Relaxed surfaces of TmCu4Ag (F-43m)

Miller indices refer to the conventional cell with roughly a = 7.0 Å. A slab's termination, or an adsorbate's site, needn't be the most stable one. Unless it was free, the lattice is the bulk crystal's, which may come from another functional.

A (111) slab (2 Ag, 8 Cu and 2 Tm atoms), relaxed in RPBE with the first 6 atoms held:
12
Lattice="5.0942 0 0 -2.5471 4.4117 0 0 0 22.0562" pbc="T T F"
Cu 0 1.447 6.498
Cu -1.294 3.688 6.498
Cu 1.294 3.688 6.498
Ag 2.547 1.471 7.957
Cu 0 2.941 8.468
Tm 0 0 8.997
Cu 2.547 0.003 10.561
Cu 1.276 2.204 10.561
Cu 3.818 2.204 10.561
Ag 0 0 12.091
Cu 2.547 1.471 12.611
Tm 0 2.941 13.023

A (111) slab (2 Ag, 8 Cu and 2 Tm atoms), relaxed in RPBE with the first 6 atoms held:
12
Lattice="5.0942 0 0 -2.5471 4.4117 0 0 0 22.0562" pbc="T T F"
Tm 0 2.941 6.535
Cu 2.547 1.471 6.944
Ag 0 0 7.465
Cu 2.547 0.008 8.997
Cu 1.281 2.202 8.997
Cu 3.814 2.202 8.997
Tm 0 0 10.55
Cu 0 2.941 11.07
Ag 2.547 1.471 11.759
Cu 0 1.449 13.059
Cu -1.293 3.687 13.059
Cu 1.293 3.687 13.059

A (111) slab with H added as an adsorbate (2 Ag, 8 Cu, 1 H and 2 Tm atoms), relaxed in RPBE with the first 6 atoms held:
13
Lattice="5.0942 0 0 -2.5471 4.4117 0 0 0 22.0562" pbc="T T F"
Cu 0 1.447 6.498
Cu -1.294 3.688 6.498
Cu 1.294 3.688 6.498
Ag 2.547 1.471 7.957
Cu 0 2.941 8.468
Tm 0 0 8.997
Cu 1.288 2.198 10.527
Cu 2.538 0.007 10.577
Cu 3.81 2.21 10.577
Ag -2.545 4.41 11.968
Cu 2.543 1.473 12.635
Tm 0.075 2.898 12.999
H 1.878 1.857 14.05

A (111) slab with H added as an adsorbate (2 Ag, 8 Cu, 1 H and 2 Tm atoms), relaxed in RPBE with the first 6 atoms held:
13
Lattice="5.0942 0 0 -2.5471 4.4117 0 0 0 22.0562" pbc="T T F"
Cu 0 1.447 6.498
Cu -1.294 3.688 6.498
Cu 1.294 3.688 6.498
Ag 2.547 1.471 7.957
Cu 0 2.941 8.468
Tm 0 0 8.997
Cu 2.537 0.011 10.547
Cu 1.279 2.192 10.547
Cu 3.819 2.205 10.594
Ag 2.539 4.407 11.981
Cu 2.556 1.476 12.626
Tm 0.04 2.965 13.008
H 1.954 1.128 14.052

A (111) slab with H added as an adsorbate (2 Ag, 8 Cu, 1 H and 2 Tm atoms), relaxed in RPBE with the first 6 atoms held:
13
Lattice="5.0942 0 0 -2.5471 4.4117 0 0 0 22.0562" pbc="T T F"
Cu 0 1.447 6.498
Cu -1.294 3.688 6.498
Cu 1.294 3.688 6.498
Ag 2.547 1.471 7.957
Cu 0 2.941 8.468
Tm 0 0 8.997
Cu 2.547 0.009 10.561
Cu 1.282 2.201 10.561
Cu 3.813 2.201 10.561
Ag 0 0 11.968
Cu 2.547 1.471 12.622
Tm 0 2.941 12.992
H 2.547 1.471 14.183

A (111) slab with CH3 added as an adsorbate (2 Ag, 1 C, 8 Cu, 3 H and 2 Tm atoms), relaxed in RPBE with the first 6 atoms held:
16
Lattice="5.0942 0 0 -2.5471 4.4117 0 0 0 22.0562" pbc="T T F"
Cu 0 1.447 6.498
Cu -1.294 3.688 6.498
Cu 1.294 3.688 6.498
Ag 2.547 1.471 7.957
Cu 0 2.941 8.468
Tm 0 0 8.997
Cu 2.548 0.023 10.539
Cu 1.278 2.186 10.588
Cu 3.819 2.186 10.587
Ag 0.002 0.005 11.958
Cu 2.548 1.458 12.705
Tm 0.002 3.073 12.985
C 2.558 0.537 14.646
H 0.912 4.357 14.938
H -0.887 4.358 14.952
H 2.564 1.385 15.345

A (111) slab with CH3 added as an adsorbate (2 Ag, 1 C, 8 Cu, 3 H and 2 Tm atoms), relaxed in RPBE with the first 6 atoms held:
16
Lattice="5.0942 0 0 -2.5471 4.4117 0 0 0 22.0562" pbc="T T F"
Cu 0 1.447 6.498
Cu -1.294 3.688 6.498
Cu 1.294 3.688 6.498
Ag 2.547 1.471 7.957
Cu 0 2.941 8.468
Tm 0 0 8.997
Cu 2.533 0.018 10.555
Cu 1.282 2.185 10.555
Cu 3.811 2.2 10.599
Ag 2.543 4.41 11.964
Cu 2.553 1.474 12.687
Tm 0.055 2.973 12.968
C 2.047 1.182 14.669
H 1.937 0.128 15.018
H 1.079 1.613 15.018
H 2.803 1.618 15.341

A (111) slab with CH3 added as an adsorbate (2 Ag, 1 C, 8 Cu, 3 H and 2 Tm atoms), relaxed in RPBE with the first 6 atoms held:
16
Lattice="5.0942 0 0 -2.5471 4.4117 0 0 0 22.0562" pbc="T T F"
Cu 0 1.447 6.498
Cu -1.294 3.688 6.498
Cu 1.294 3.688 6.498
Ag 2.547 1.471 7.957
Cu 0 2.941 8.468
Tm 0 0 8.997
Cu -1.267 2.21 10.558
Cu 1.265 2.211 10.559
Cu -0.001 4.404 10.559
Ag 0 0 12.044
Cu 2.548 1.471 12.527
Tm -0.001 2.943 13.292
C 0.001 2.939 15.596
H -0.048 1.914 16.006
H 0.915 3.406 16.007
H -0.86 3.494 16.011
